Relaxed crystal structures

GeS2 (Fdd2), relaxed in r2SCAN+rVV10:
{"group": "Fdd2", "cell": {"a": 11.759, "b": 22.52, "c": 6.893}, "sites": [["Ge", "8a", 0, 0, 0], ["Ge", "16b", 0.1257, 0.1376, -0.0161], ["S", "16b", 0.0495, 0.0742, 0.1966], ["S", "16b", 0.1593, 0.9789, 0.8385], ["S", "16b", 0.0595, 0.1284, 0.6832]]}

GeS2 (I213), relaxed in r2SCAN+rVV10:
{"group": "I2_13", "cell": {"a": 10.222}, "sites": [["Ge", "12b", 0.0189, 0, 0.25], ["S", "24c", 0.1422, 0.8745, 0.1214]]}

GeS2 (I-43m), relaxed in r2SCAN+rVV10:
{"group": "I-43m", "cell": {"a": 10.147}, "sites": [["Ge", "12d", 0.25, 0.5, 0], ["S", "24g", 0.1335, 0.1335, 0.371]]}

GeS2 (I-4), relaxed in r2SCAN+rVV10:
{"group": "I-4", "cell": {"a": 8.327, "c": 14.313}, "sites": [["Ge", "2c", 0, 0.5, 0.25], ["Ge", "8g", 0.0783, 0.1917, 0.0837], ["S", "8g", 0.1937, 0.3832, 0.168], ["S", "8g", 0.2917, 0.125, -0.0018], ["S", "4e", 0, 0, 0.1814]]}
